Relaxed crystal structures

Ca6Sn2O (Fm-3m), relaxed in r2SCAN:
{"group": "Fm-3m", "cell": {"a": 9.831}, "sites": [["Ca", "24e", 0.2441, 0, 0], ["Sn", "8c", 0.25, 0.25, 0.25], ["O", "4a", 0, 0, 0]]}

Ca2SnTe3 (I4/mmm), relaxed in r2SCAN:
{"group": "I4/mmm", "cell": {"a": 4.511, "c": 19.245}, "sites": [["Sn", "2a", 0, 0, 0], ["Te", "2b", 0, 0, 0.5], ["Te", "4e", 0, 0, 0.1666], ["Ca", "4e", 0, 0, 0.3336]]}

Ca5Sn2Te8 (Immm), relaxed in r2SCAN:
{"group": "Immm", "cell": {"a": 8.938, "b": 9.027, "c": 12.751}, "sites": [["Sn", "2a", 0, 0, 0], ["Sn", "2b", 0, 0.5, 0.5], ["Ca", "2d", 0.5, 0, 0.5], ["Ca", "8k", 0.25, 0.25, 0.25], ["Te", "4i", 0, 0, 0.2354], ["Te", "8n", 0.2361, 0.2367, 0], ["Te", "4j", 0.5, 0, 0.2502]]}

Ca3SnO3Te (Pmn21), relaxed in r2SCAN:
{"group": "Pmn2_1", "cell": {"a": 4.675, "b": 14.219, "c": 4.723}, "sites": [["Ca", "2a", 0, 0.0009, 0.0018], ["O", "2a", 0, 0.0001, 0.502], ["O", "2a", 0, 0.1735, 0.0009], ["Ca", "2a", 0, 0.1697, 0.5], ["O", "2a", 0, 0.8388, 0.0051], ["Ca", "2a", 0, 0.8303, 0.5027], ["Sn", "2a", 0, 0.3896, 0.8448], ["Te", "2a", 0, 0.5975, 0.7483]]}

Ca6HgSn2Te9 (P-31m), relaxed in r2SCAN:
{"group": "P-31m", "cell": {"a": 7.772, "c": 11.12}, "sites": [["Hg", "1a", 0, 0, 0], ["Sn", "2c", "1/3", "2/3", 0], ["Te", "6k", 0.3291, 0, 0.1655], ["Ca", "6k", 0.6661, 0, 0.3339], ["Te", "1b", 0, 0, 0.5], ["Te", "2d", "1/3", "2/3", 0.5]]}

Ca2SnTe3 (P-3m1), relaxed in r2SCAN:
{"group": "P-3m1", "cell": {"a": 4.515, "c": 11.134}, "sites": [["Ca", "2d", "1/3", "2/3", 0.335], ["Sn", "1a", 0, 0, 0], ["Te", "1b", 0, 0, 0.5], ["Te", "2d", "1/3", "2/3", 0.8316]]}

NaCa12BiSn4Te18 (P4/mmm), relaxed in r2SCAN:
{"group": "P4/mmm", "cell": {"a": 13.597, "c": 6.359}, "sites": [["Na", "1a", 0, 0, 0], ["Ca", "4l", 0.3308, 0, 0], ["Sn", "4j", 0.3309, 0.3309, 0], ["Bi", "1d", 0.5, 0.5, 0.5], ["Ca", "4o", 0.1643, 0.5, 0.5], ["Ca", "4k", 0.1623, 0.1623, 0.5], ["Te", "1b", 0, 0, 0.5], ["Te", "4m", 0.3328, 0, 0.5], ["Te", "4k", 0.335, 0.335, 0.5], ["Te", "1c", 0.5, 0.5, 0], ["Te", "4n", 0.1656, 0.5, 0], ["Te", "4j", 0.171, 0.171, 0]]}

NaCa12Sn4SbTe18 (P4mm), relaxed in r2SCAN:
{"group": "P4mm", "cell": {"a": 13.582, "c": 6.362}, "sites": [["Na", "1a", 0, 0, 0.0017], ["Ca", "4e", 0.3312, 0, 0], ["Sn", "4d", 0.3306, 0.3306, 0.0009], ["Sb", "1b", 0.5, 0.5, 0.5349], ["Ca", "4f", 0.1648, 0.5, 0.4991], ["Ca", "4d", 0.1628, 0.1628, 0.501], ["Te", "1a", 0, 0, 0.5018], ["Te", "4e", 0.3328, 0, 0.5], ["Te", "4d", 0.3369, 0.3369, 0.4982], ["Te", "1b", 0.5, 0.5, 0.9857], ["Te", "4f", 0.1655, 0.5, -0.0007], ["Te", "4d", 0.171, 0.171, 0.001]]}

Ca21HgSn6Te28 (R-3), relaxed in r2SCAN:
{"group": "R-3", "cell": {"a": 11.919, "c": 44.433}, "sites": [["Hg", "3a", 0, 0, 0], ["Sn", "18f", 0.2844, 0.8573, -0.0001], ["Ca", "6c", 0, 0, 0.2494], ["Ca", "18f", 0.287, 0.8584, 0.2497], ["Ca", "18f", 0.7142, 0.1428, 0.2495], ["Ca", "3b", 0, 0, 0.5], ["Ca", "18f", 0.2854, 0.857, 0.5], ["Te", "6c", 0, 0, 0.1253], ["Te", "18f", 0.2861, 0.8573, 0.1251], ["Te", "18f", 0.7144, 0.1427, 0.1252], ["Te", "6c", 0, 0, 0.3753], ["Te", "18f", 0.2847, 0.8563, 0.3755], ["Te", "18f", 0.7136, 0.1456, 0.3748]]}

NaCa12Sn4SbTe18 (Cm), relaxed in r2SCAN:
{"group": "Cm", "cell": {"a": 19.174, "b": 19.23, "c": 6.381, "beta": 90.16}, "sites": [["Sn", "2a", 0, 0, 0], ["Sn", "2a", 0.1558, 0, 0.5116], ["Na", "2a", 0.3276, 0, -0.0001], ["Sb", "2a", 0.4833, 0, 0.5308], ["Sn", "2a", 0.6671, 0, -0.0059], ["Sn", "2a", 0.8225, 0, 0.5055], ["Te", "2a", -0.0005, 0, 0.4902], ["Te", "2a", 0.1595, 0, -0.0117], ["Te", "2a", 0.3336, 0, 0.4993], ["Te", "2a", 0.4976, 0, 0.9741], ["Te", "2a", 0.6639, 0, 0.487], ["Te", "2a", 0.8293, 0, -0.013], ["Ca", "4b", -0.0049, 0.1664, 0.4956], ["Ca", "4b", 0.164, 0.1662, -0.0058], ["Ca", "4b", 0.3273, 0.166, 0.4949], ["Ca", "4b", 0.4941, 0.167, -0.0075], ["Ca", "4b", 0.6632, 0.1659, 0.4934], ["Ca", "4b", 0.8287, 0.1674, -0.0063], ["Te", "4b", -0.0036, 0.1671, -0.0044], ["Te", "4b", 0.1607, 0.1674, 0.4946], ["Te", "4b", 0.3292, 0.1687, -0.0051], ["Te", "4b", 0.495, 0.1619, 0.4937], ["Te", "4b", 0.6614, 0.1664, -0.0065], ["Te", "4b", 0.8292, 0.1666, 0.4941]]}
